Relaxed structures from a DFT study of Au on Si's site at the 90° Shockley partial in Si (Fd-3m)

They can include metastable forms and reference structures, such as a clean host or a free molecule. Learned potentials proposed many of the starting structures, and made any amorphous part.

The defect in the dipole's cell (AuSi575, charge -1), relaxed in r2SCAN:
576
Lattice="18.8602 -18.9094 0.0129 21.0645 18.9094 -0.0214 0 0 15.3992" pbc="T T T"
Si 19.647 -16.15 0.013
Si 21.833 -15.347 0.015
Si 21.739 -12.989 0.01
Si 23.923 -12.157 0.011
Si 17.257 -9.847 0.005
Si 23.9 -9.815 0.009
Si 19.483 -9.056 0.008
Si 19.518 -6.695 0.011
Si 26.132 -6.689 0.006
Si 8.26 -5.893 0.002
Si 15.062 -5.91 0.001
Si 21.746 -5.901 0.011
Si 28.343 -5.918 0.032
Si 28.393 -3.572 0.043
Si 34.83 -3.649 0.003
Si 15.165 -3.541 0.003
Si 21.851 -3.543 0.014
Si 3.684 -2.757 0.017
Si 17.438 -2.761 0.006
Si 24.084 -2.749 0.01
Si 17.735 -0.41 0.016
Si 1.089 0.396 0.028
Si 19.973 0.396 0
Si 20.248 2.747 0.009
Si 26.924 2.702 0.021
Si 7.341 2.792 0
Si 13.741 2.895 0.018
Si 29.204 3.323 0.01
Si 22.494 3.543 0.011
Si 36.228 3.529 -0.009
Si 15.948 3.607 0.01
Si 29.327 5.738 -0.01
Si 16.011 5.943 0.013
Si 22.608 5.902 0.005
Si 18.222 6.709 0.006
Si 24.853 6.677 0.005
Si 24.888 9.043 0.001
Si 11.642 9.07 -0.005
Si 18.247 9.055 0.009
Si 13.848 9.834 0.03
Si 20.455 9.848 0
Si 27.124 9.825 0.007
Si 20.424 12.202 -0.001
Si 27.102 12.2 -0.003
Si 16.03 12.931 -0.001
Si 22.633 12.995 -0.006
Si 22.541 15.353 -0.007
Si 18.122 16.126 -0.004
Si 3.354 -0.397 0.078
Si 7.633 0.428 0.069
Si 13.829 12.168 0.066
Si 30.611 -2.852 0.182
Si 13.348 0.612 0.264
Si 31.186 -0.627 0.735
Si 11.134 0.616 1.255
Si 33.383 -0.627 1.7
Si 11.72 -3.436 1.801
Si 10.577 2.869 1.759
Si 16.332 -16.151 1.93
Si 18.53 -15.347 1.938
Si 18.419 -12.991 1.928
Si 25.025 -12.956 1.922
Si 13.882 -12.276 1.917
Si 20.626 -12.198 1.931
Si 13.885 -9.882 1.916
Si 20.596 -9.842 1.93
Si 27.187 -9.814 1.911
Si 9.427 -9.072 1.921
Si 16.125 -9.074 1.931
Si 29.404 -9.088 1.932
Si 22.804 -9.04 1.935
Si 29.402 -6.768 1.942
Si 9.434 -6.66 1.918
Si 16.163 -6.696 1.937
Si 22.835 -6.69 1.935
Si 18.41 -5.913 1.937
Si 25.05 -5.905 1.932
Si 11.684 -5.839 1.861
Si 25.142 -3.554 1.936
Si 4.836 -3.535 1.945
Si 18.515 -3.548 1.943
Si 33.767 -2.917 1.947
Si 20.766 -2.754 1.936
Si 14.056 -2.708 1.907
Si 21.036 -0.402 1.923
Si 27.615 -0.429 1.899
Si 23.301 0.39 1.88
Si 37.728 0.4 1.923
Si 23.569 2.741 1.945
Si 4.08 2.762 1.93
Si 16.959 2.755 1.94
Si 32.702 3.353 1.875
Si 19.183 3.545 1.938
Si 6.23 3.611 1.904
Si 12.709 3.732 1.923
Si 32.707 5.767 1.89
Si 19.291 5.9 1.933
Si 25.969 5.862 1.923
Si 12.731 6.041 1.934
Si 28.242 6.599 1.926
Si 14.945 6.743 1.938
Si 21.515 6.697 1.93
Si 8.341 6.773 1.864
Si 28.259 9.005 1.923
Si 21.552 9.056 1.929
Si 17.153 9.844 1.935
Si 23.778 9.846 1.924
Si 17.122 12.185 1.938
Si 23.756 12.21 1.922
Si 19.313 12.986 1.927
Si 25.98 13.008 1.921
Si 19.221 15.335 1.922
Si 21.405 16.142 1.918
Si 21.095 18.501 1.929
Si 31.597 -6.01 2.034
Si 27.358 -2.782 1.97
Si 7.061 -2.709 1.952
Si 14.527 -0.377 2.01
Si 4.485 0.415 1.997
Si 16.744 0.399 1.964
Si 30.324 2.644 1.99
Si 25.841 3.49 1.951
Si 14.951 9.072 1.952
Si 31.585 -3.687 2.112
Si 6.797 -0.341 2.104
Si 29.812 0.336 2.346
Si 11.234 -0.346 3.461
Si 10.661 -2.655 3.749
Si 34.271 0.333 3.699
Si 9.47 3.687 3.694
Si 15.058 -13.02 3.84
Si 10.542 -9.89 3.846
Si 26.089 -9.064 3.843
Si 12.771 -9.046 3.834
Si 12.79 -6.644 3.817
Si 8.314 -3.398 3.848
Si 24.294 -0.403 3.834
Si 36.58 -0.419 3.792
Si 1.114 0.406 3.847
Si 26.513 0.369 3.79
Si 33.97 2.698 3.789
Si 13.68 2.783 3.829
Si 36.201 3.522 3.815
Si 9.449 6.012 3.766
Si 31.6 6.613 3.827
Si 24.865 6.686 3.842
Si 24.905 9.06 3.843
Si 27.148 9.853 3.839
Si 27.146 12.247 3.837
Si 22.622 12.986 3.845
Si 22.525 15.342 3.841
Si 18.116 16.143 3.844
Si 19.653 -16.145 3.863
Si 21.838 -15.341 3.867
Si 21.734 -12.99 3.857
Si 17.282 -12.22 3.851
Si 23.926 -12.191 3.856
Si 17.259 -9.855 3.852
Si 23.891 -9.847 3.856
Si 19.484 -9.063 3.855
Si 19.52 -6.703 3.857
Si 26.095 -6.736 3.857
Si 28.31 -6.032 3.865
Si 15.051 -5.878 3.86
Si 21.745 -5.904 3.859
Si 8.324 -5.816 3.852
Si 28.334 -3.724 3.877
Si 34.828 -3.622 3.897
Si 15.126 -3.499 3.869
Si 21.85 -3.549 3.857
Si 3.659 -2.763 3.86
Si 24.076 -2.757 3.857
Si 17.419 -2.746 3.869
Si 3.343 -0.403 3.868
Si 17.717 -0.396 3.927
Si 13.429 0.424 3.902
Si 19.987 0.394 3.882
Si 20.247 2.747 3.868
Si 26.969 2.7 3.881
Si 7.299 2.894 3.854
Si 22.488 3.542 3.865
Si 15.894 3.556 3.86
Si 29.344 5.805 3.89
Si 15.986 5.909 3.863
Si 22.618 5.905 3.851
Si 18.202 6.687 3.856
Si 11.64 6.779 3.856
Si 18.235 9.036 3.856
Si 11.637 9.099 3.865
Si 13.856 9.82 3.887
Si 20.443 9.838 3.853
Si 13.843 12.142 3.925
Si 20.415 12.193 3.851
Si 16.025 12.949 3.874
Si 30.469 -2.861 4.044
Si 29.317 3.405 3.964
Si 7.708 0.604 4.12
Si 29.905 -0.611 4.556
Si 9.91 0.608 5.123
Si 27.691 -0.605 5.545
Si 10.444 2.853 5.628
Si 11.71 -3.441 5.735
Si 33.417 -0.43 5.728
Si 37.708 0.394 5.707
Si 8.356 6.755 5.716
Si 21.112 18.51 5.743
Si 16.297 -16.157 5.769
Si 18.507 -15.358 5.782
Si 18.412 -12.999 5.78
Si 25.024 -12.94 5.795
Si 13.936 -12.216 5.767
Si 20.621 -12.208 5.784
Si 20.587 -9.852 5.784
Si 13.912 -9.84 5.759
Si 27.195 -9.821 5.764
Si 9.428 -9.058 5.774
Si 16.147 -9.053 5.775
Si 22.795 -9.057 5.781
Si 29.4 -9.056 5.801
Si 9.434 -6.656 5.776
Si 16.18 -6.685 5.775
Si 22.818 -6.71 5.786
Si 29.398 -6.733 5.814
Si 18.425 -5.907 5.781
Si 25.029 -5.938 5.783
Si 11.681 -5.84 5.756
Si 25.093 -3.602 5.788
Si 4.822 -3.547 5.773
Si 18.533 -3.548 5.782
Si 27.302 -2.889 5.784
Si 20.784 -2.751 5.785
Si 33.708 -2.793 5.793
Si 7.033 -2.712 5.765
Si 14.017 -2.7 5.818
Si 21.065 -0.401 5.797
Si 4.327 0.408 5.819
Si 23.304 0.404 5.783
Si 16.939 2.75 5.791
Si 4.091 2.774 5.776
Si 23.59 2.755 5.786
Si 19.169 3.539 5.786
Si 25.865 3.527 5.787
Si 32.856 3.498 5.759
Si 6.243 3.634 5.797
Si 12.655 3.587 5.757
Si 12.699 5.934 5.767
Si 19.286 5.897 5.78
Si 25.965 5.894 5.774
Si 32.778 5.872 5.753
Si 14.911 6.7 5.791
Si 21.512 6.691 5.774
Si 28.224 6.662 5.784
Si 14.934 9.04 5.809
Si 21.551 9.05 5.774
Si 28.253 9.048 5.771
Si 17.144 9.813 5.783
Si 23.776 9.838 5.768
Si 17.124 12.153 5.782
Si 23.751 12.202 5.765
Si 19.308 12.986 5.775
Si 25.971 13.001 5.757
Si 19.222 15.343 5.77
Si 21.409 16.147 5.767
Si 31.602 -5.99 5.857
Si 31.579 -3.666 5.921
Si 6.534 -0.376 5.88
Si 14.262 -0.337 5.949
Si 16.584 0.405 5.85
Si 30.628 2.682 5.875
Si 31.232 0.379 6.196
Si 9.818 -0.374 7.308
Si 10.412 -2.684 7.593
Si 26.783 0.345 7.563
Si 34.522 0.371 7.611
Si 9.465 3.68 7.588
Si 9.44 6.004 7.644
Si 19.658 -16.149 7.701
Si 21.842 -15.345 7.708
Si 15.07 -13.002 7.7
Si 21.74 -12.988 7.709
Si 17.291 -12.205 7.707
Si 23.924 -12.156 7.711
Si 10.547 -9.873 7.703
Si 17.262 -9.839 7.706
Si 23.901 -9.813 7.71
Si 12.783 -9.06 7.688
Si 19.488 -9.052 7.709
Si 26.108 -9.028 7.69
Si 12.814 -6.674 7.669
Si 19.522 -6.691 7.712
Si 26.132 -6.688 7.708
Si 8.262 -5.888 7.701
Si 15.07 -5.9 7.702
Si 21.75 -5.898 7.712
Si 28.344 -5.916 7.735
Si 28.391 -3.569 7.748
Si 34.813 -3.635 7.691
Si 8.189 -3.514 7.694
Si 15.169 -3.533 7.704
Si 21.858 -3.538 7.715
Si 3.686 -2.757 7.715
Si 17.443 -2.757 7.707
Si 24.094 -2.745 7.711
Si 17.739 -0.407 7.717
Si 24.459 -0.402 7.653
Si 36.732 -0.412 7.663
Si 1.094 0.397 7.726
Si 19.978 0.397 7.702
Si 20.249 2.748 7.708
Si 27.021 2.707 7.675
Si 34.012 2.707 7.696
Si 7.342 2.792 7.7
Si 13.737 2.895 7.72
Si 29.336 3.439 7.732
Si 22.496 3.546 7.707
Si 36.228 3.542 7.689
Si 15.944 3.607 7.713
Si 29.352 5.836 7.698
Si 16.01 5.942 7.714
Si 22.608 5.905 7.7
Si 31.606 6.635 7.68
Si 11.643 6.748 7.688
Si 18.221 6.709 7.707
Si 24.85 6.685 7.696
Si 11.641 9.073 7.699
Si 18.247 9.054 7.709
Si 24.887 9.051 7.695
Si 13.846 9.837 7.735
Si 20.455 9.849 7.7
Si 27.118 9.85 7.688
Si 20.425 12.204 7.697
Si 27.099 12.217 7.685
Si 16.023 12.941 7.695
Si 22.633 12.996 7.693
Si 22.543 15.354 7.691
Si 18.109 16.133 7.691
Si 3.357 -0.397 7.777
Si 7.634 0.428 7.768
Si 13.825 12.172 7.773
Si 30.603 -2.828 7.883
Si 13.347 0.612 7.965
Si 31.138 -0.579 8.398
Si 11.134 0.616 8.956
Si 33.354 -0.609 9.376
Si 11.722 -3.429 9.503
Si 10.575 2.868 9.461
Si 16.364 -16.151 9.608
Si 18.553 -15.344 9.623
Si 18.425 -12.988 9.63
Si 25.026 -12.954 9.622
Si 13.894 -12.264 9.624
Si 20.631 -12.194 9.632
Si 13.891 -9.871 9.62
Si 20.6 -9.838 9.632
Si 27.189 -9.809 9.612
Si 16.131 -9.067 9.633
Si 29.405 -9.078 9.636
Si 9.43 -9.049 9.631
Si 22.808 -9.034 9.636
Si 29.404 -6.755 9.648
Si 16.167 -6.69 9.638
Si 22.841 -6.684 9.637
Si 9.437 -6.644 9.623
Si 18.414 -5.908 9.638
Si 25.056 -5.895 9.634
Si 11.688 -5.83 9.564
Si 4.837 -3.535 9.645
Si 18.521 -3.544 9.643
Si 25.151 -3.543 9.64
Si 33.757 -2.899 9.636
Si 14.058 -2.704 9.608
Si 20.773 -2.749 9.636
Si 21.051 -0.398 9.621
Si 27.629 -0.403 9.613
Si 23.324 0.396 9.577
Si 37.724 0.397 9.611
Si 23.609 2.748 9.618
Si 4.081 2.763 9.628
Si 16.96 2.755 9.64
Si 32.731 3.376 9.615
Si 19.185 3.545 9.636
Si 25.897 3.505 9.617
Si 6.23 3.612 9.603
Si 12.707 3.732 9.625
Si 32.718 5.791 9.602
Si 19.293 5.9 9.631
Si 25.974 5.881 9.607
Si 12.731 6.04 9.634
Si 14.945 6.743 9.639
Si 21.516 6.697 9.627
Si 28.221 6.683 9.607
Si 8.342 6.776 9.565
Si 21.554 9.057 9.626
Si 28.251 9.062 9.605
Si 17.153 9.846 9.633
Si 23.779 9.847 9.622
Si 17.121 12.188 9.631
Si 23.756 12.211 9.62
Si 19.313 12.986 9.623
Si 25.98 13.009 9.62
Si 19.22 15.335 9.614
Si 21.404 16.141 9.613
Si 21.092 18.5 9.621
Si 31.593 -5.984 9.738
Si 27.367 -2.759 9.674
Si 7.062 -2.709 9.652
Si 14.528 -0.375 9.71
Si 4.487 0.415 9.697
Si 16.745 0.4 9.664
Si 30.354 2.704 9.745
Si 14.951 9.071 9.652
Si 31.573 -3.652 9.825
Si 6.798 -0.341 9.804
Si 29.817 0.393 10.065
Si 11.233 -0.345 11.162
Si 34.277 0.31 11.391
Si 9.467 3.687 11.395
Si 15.063 -13.028 11.542
Si 12.771 -9.045 11.538
Si 26.099 -9.047 11.544
Si 12.792 -6.643 11.52
Si 10.66 -2.653 11.451
Si 24.317 -0.386 11.537
Si 36.583 -0.43 11.482
Si 1.112 0.404 11.542
Si 26.537 0.412 11.502
Si 34.07 2.678 11.458
Si 13.681 2.783 11.529
Si 22.511 3.541 11.546
Si 36.266 3.52 11.493
Si 22.622 5.905 11.546
Si 29.308 5.897 11.542
Si 9.449 6.012 11.466
Si 31.59 6.613 11.533
Si 24.868 6.686 11.539
Si 24.906 9.06 11.541
Si 27.147 9.858 11.545
Si 20.416 12.192 11.548
Si 27.145 12.249 11.541
Si 22.623 12.984 11.544
Si 22.524 15.34 11.539
Si 18.122 16.137 11.539
Si 19.657 -16.145 11.56
Si 21.84 -15.338 11.565
Si 21.738 -12.986 11.558
Si 17.284 -12.218 11.553
Si 23.93 -12.184 11.556
Si 10.547 -9.89 11.552
Si 17.262 -9.853 11.553
Si 23.899 -9.837 11.557
Si 19.487 -9.059 11.556
Si 19.523 -6.699 11.558
Si 26.112 -6.713 11.559
Si 28.327 -5.989 11.569
Si 15.052 -5.877 11.561
Si 21.749 -5.898 11.56
Si 8.323 -5.812 11.558
Si 28.364 -3.668 11.586
Si 34.83 -3.619 11.584
Si 15.128 -3.498 11.57
Si 21.857 -3.542 11.558
Si 8.313 -3.395 11.55
Si 3.66 -2.766 11.561
Si 17.42 -2.745 11.569
Si 24.085 -2.742 11.559
Si 3.342 -0.405 11.566
Si 17.721 -0.395 11.625
Si 13.429 0.424 11.602
Si 19.992 0.395 11.577
Si 20.263 2.748 11.557
Si 26.994 2.756 11.572
Si 7.296 2.894 11.555
Si 15.896 3.555 11.56
Si 15.988 5.908 11.562
Si 18.204 6.687 11.555
Si 11.64 6.779 11.555
Si 18.237 9.037 11.553
Si 11.638 9.1 11.564
Si 13.855 9.825 11.584
Si 20.445 9.837 11.552
Si 13.842 12.149 11.619
Si 16.026 12.951 11.567
Si 29.3 3.558 11.66
Si 30.495 -2.771 11.767
Si 7.707 0.603 11.821
Si 29.968 -0.47 12.327
Si 9.909 0.608 12.823
Si 27.722 -0.553 13.265
Si 10.444 2.853 13.327
Si 11.71 -3.444 13.436
Si 33.459 -0.47 13.442
Si 37.709 0.388 13.403
Si 32.883 3.323 13.365
Si 32.73 5.744 13.434
Si 8.356 6.756 13.415
Si 21.112 18.508 13.439
Si 16.311 -16.163 13.472
Si 18.516 -15.361 13.484
Si 18.413 -13.001 13.481
Si 25.024 -12.94 13.495
Si 13.893 -12.274 13.463
Si 20.621 -12.206 13.484
Si 13.894 -9.88 13.457
Si 20.59 -9.849 13.483
Si 27.196 -9.819 13.463
Si 9.424 -9.067 13.478
Si 16.132 -9.073 13.474
Si 22.798 -9.051 13.48
Si 29.4 -9.053 13.498
Si 9.432 -6.662 13.478
Si 16.172 -6.7 13.475
Si 22.825 -6.703 13.485
Si 29.402 -6.729 13.511
Si 18.418 -5.915 13.481
Si 25.036 -5.923 13.482
Si 11.678 -5.844 13.457
Si 4.821 -3.553 13.477
Si 18.529 -3.554 13.481
Si 25.107 -3.584 13.488
Si 20.78 -2.753 13.484
Si 27.315 -2.845 13.487
Si 33.735 -2.818 13.502
Si 7.03 -2.712 13.467
Si 14.016 -2.701 13.517
Si 21.062 -0.403 13.495
Si 4.323 0.408 13.518
Si 16.585 0.405 13.548
Si 23.299 0.405 13.48
Au 30.562 2.638 13.518
Si 16.947 2.749 13.487
Si 4.084 2.774 13.479
Si 23.584 2.756 13.482
Si 19.18 3.538 13.479
Si 25.851 3.529 13.485
Si 6.239 3.634 13.499
Si 12.656 3.587 13.456
Si 12.7 5.933 13.465
Si 19.29 5.897 13.479
Si 25.959 5.894 13.475
Si 14.912 6.699 13.488
Si 21.517 6.687 13.473
Si 28.218 6.657 13.494
Si 14.935 9.04 13.504
Si 21.553 9.048 13.474
Si 28.249 9.04 13.481
Si 17.145 9.814 13.48
Si 23.779 9.833 13.47
Si 17.126 12.154 13.477
Si 23.751 12.198 13.466
Si 19.311 12.983 13.473
Si 25.972 12.992 13.465
Si 19.225 15.338 13.468
Si 21.411 16.145 13.465
Si 31.604 -5.983 13.551
Si 31.591 -3.657 13.615
Si 6.531 -0.376 13.58
Si 14.263 -0.338 13.647
Si 31.376 0.436 14.031
Si 9.816 -0.376 15.008
Si 10.409 -2.687 15.292
Si 26.744 0.346 15.272
Si 34.555 0.348 15.328
Si 9.464 3.679 15.286
Si 9.44 6.003 15.342
Si 15.06 -13.018 15.394
Si 17.281 -12.212 15.403
Si 10.537 -9.923 15.392
Si 12.769 -9.085 15.382
Si 26.107 -9.03 15.388
Si 12.808 -6.692 15.366
Si 8.187 -3.517 15.394
Si 24.437 -0.409 15.357
Si 36.757 -0.42 15.372
Si 34.025 2.678 15.362
Si 31.577 6.565 15.358
Si 11.644 6.747 15.385
